Relaxed structures: P6/mmm SrAg5(0001) on Fm-3m Pd(111)

1 cell of SrAg5(0001) on 4 of Pd(111), with [2-1-10] along [10-1]; the film is strained by −3.2% and −3.2% in the plane and +2.8% along its normal. The learned potential PET-MAD placed the film on the substrate, for up to three pairs of terminations. DFT then relaxed up to 6 Å on each side of the interface, with the rest of the substrate held and the rest of the film rigid, and the same atoms of each slab alone.

The interface (15 Ag, 24 Pd and 3 Sr atoms), relaxed in r2SCAN+rVV10:
42
Lattice="5.5115 0 0 -2.7557 4.7731 0 0 0 38.4" pbc="T T F"
Pd 1.381 0.795 6.597
Pd 4.136 0.795 6.597
Pd 0.003 3.182 6.597
Pd 2.758 3.182 6.597
Pd 0.001 1.588 8.852
Pd 2.757 1.588 8.852
Pd -1.377 3.974 8.852
Pd 1.379 3.974 8.852
Pd 0 0 11.079
Pd 2.756 0 11.079
Pd -1.378 2.387 11.079
Pd 1.378 2.387 11.079
Pd 1.366 0.801 13.317
Pd 4.124 0.803 13.309
Pd -0.014 3.193 13.319
Pd 2.747 3.193 13.317
Pd 2.765 1.59 15.541
Pd -0.024 1.589 15.551
Pd -1.385 3.986 15.601
Pd 1.371 4.006 15.551
Pd 1.384 2.389 17.683
Pd 2.764 0.002 17.89
Pd -1.371 2.388 17.89
Pd -2.744 4.772 17.899
Ag 4.152 0.794 20.144
Ag -1.358 3.974 20.146
Sr 1.399 2.383 20.41
Ag -1.356 2.383 22.508
Ag -2.734 4.769 22.506
Ag 0.022 4.769 22.507
Ag 4.172 0.781 24.839
Ag -1.37 3.982 24.84
Sr 1.401 2.382 24.87
Ag -1.354 2.382 27.186
Ag -2.732 4.77 27.186
Ag 0.022 4.77 27.186
Ag 4.163 0.795 29.497
Ag -1.354 3.979 29.497
Sr 1.406 2.385 29.619
Ag 2.77 0.001 31.818
Ag -1.359 2.385 31.819
Ag -2.74 4.771 31.821

The strained slab of P6/mmm SrAg5(0001) alone (15 Ag and 3 Sr atoms), relaxed in r2SCAN+rVV10:
18
Lattice="5.5115 0 0 -2.7557 4.7731 0 0 0 25.6" pbc="T T F"
Ag 4.167 0.789 6.967
Ag -1.355 3.976 6.967
Sr 1.406 2.382 7.185
Ag -1.351 2.381 9.334
Ag -2.728 4.768 9.328
Ag 0.028 4.768 9.334
Ag 4.176 0.78 11.662
Sr 1.404 2.381 11.689
Ag -1.368 3.981 11.662
Ag -1.352 2.38 14.006
Ag -2.73 4.768 14.006
Ag 0.024 4.767 14.006
Ag 4.165 0.792 16.317
Ag -1.352 3.976 16.317
Sr 1.408 2.383 16.438
Ag -1.357 2.383 18.639
Ag -2.738 4.768 18.641
Ag 0.017 4.772 18.638

The interface (15 Ag, 24 Pd and 3 Sr atoms), relaxed in r2SCAN+rVV10:
42
Lattice="5.5115 0 0 -2.7557 4.7731 0 0 0 38.4" pbc="T T F"
Pd 1.381 0.795 6.62
Pd 4.136 0.795 6.62
Pd 0.003 3.182 6.62
Pd 2.758 3.182 6.62
Pd 0.001 1.588 8.876
Pd 2.757 1.588 8.876
Pd -1.377 3.974 8.876
Pd 1.379 3.974 8.876
Pd 0 0 11.103
Pd 2.756 0 11.103
Pd -1.378 2.387 11.103
Pd 1.378 2.387 11.103
Pd 1.374 0.805 13.342
Pd 4.131 0.805 13.34
Pd -0.003 3.19 13.34
Pd 2.753 3.191 13.336
Pd 0.002 1.605 15.593
Pd 2.76 1.606 15.58
Pd -1.376 3.99 15.581
Pd 1.381 3.991 15.579
Pd 2.773 0.011 17.829
Pd 1.408 2.405 17.848
Pd -1.377 2.408 17.857
Pd -2.741 4.768 17.851
Ag 1.409 0.798 20.105
Ag 4.159 0.807 20.113
Ag 0.039 3.196 20.11
Sr 2.791 3.191 22.06
Ag 2.787 0.009 22.441
Ag 0.038 1.601 22.435
Ag 1.417 0.812 24.745
Ag 4.173 0.804 24.74
Ag 0.031 3.193 24.742
Ag 2.795 0.013 27.071
Ag 0.04 1.604 27.071
Sr 2.795 3.196 27.072
Ag 1.419 0.809 29.411
Ag 4.173 0.807 29.413
Ag 0.038 3.193 29.414
Sr 2.794 3.2 31.54
Ag 2.792 0.018 31.794
Ag 0.039 1.61 31.794

The strained slab of P6/mmm SrAg5(0001) alone (15 Ag and 3 Sr atoms), relaxed in r2SCAN+rVV10:
18
Lattice="5.5115 0 0 -2.7557 4.7731 0 0 0 25.6" pbc="T T F"
Ag 1.417 0.813 6.956
Ag 4.173 0.813 6.958
Ag 0.039 3.2 6.958
Sr 2.795 3.2 9.082
Ag 2.784 0.024 9.269
Ag 0.051 1.602 9.269
Ag 1.419 0.813 11.586
Ag 4.175 0.813 11.575
Ag 0.041 3.2 11.575
Ag 2.798 0.017 13.918
Ag 0.042 1.608 13.918
Sr 2.798 3.199 13.918
Ag 1.421 0.812 16.258
Ag 4.176 0.811 16.26
Ag 0.041 3.197 16.261
Sr 2.797 3.204 18.387
Ag 2.794 0.021 18.641
Ag 0.041 1.614 18.641
